Relaxed surfaces of NiN2O6 (R-3)

Miller indices refer to the conventional cell with roughly a = 4.7 Å, c = 15.3 Å. A slab's termination, or an adsorbate's site, needn't be the most stable one. Unless it was free, the lattice is the bulk crystal's, which may come from another functional.

A (0001) slab (6 N, 3 Ni and 18 O atoms, net moment 6 μB), relaxed in r2SCAN+rVV10+U:
27
Lattice="4.6408 0 0 -2.3204 4.019 0 0 0 26.301" pbc="T T F"
O 1.668 0.272 6.982
N 2.32 1.34 6.993
O 3.571 1.309 6.982
O 1.722 2.438 6.982
Ni 0 0 8.142
O 0.601 1.582 9.303
O -1.251 2.707 9.303
N 0 2.679 9.293
O 0.65 3.749 9.303
N 0 0 12.001
O -0.602 1.097 11.991
O 1.671 2.949 11.991
O -1.069 3.991 11.991
Ni 0 2.679 13.15
O 2.922 0.243 14.31
N 2.32 1.34 14.3
O 1.069 1.367 14.31
O 2.97 2.409 14.31
O -0.65 1.61 16.998
N 0 2.679 17.008
O 1.251 2.651 16.998
O -0.601 3.777 16.998
Ni 2.32 1.34 18.159
N 0 0 19.308
O 3.39 0.031 19.319
O 0.652 1.068 19.319
O 2.919 2.92 19.319
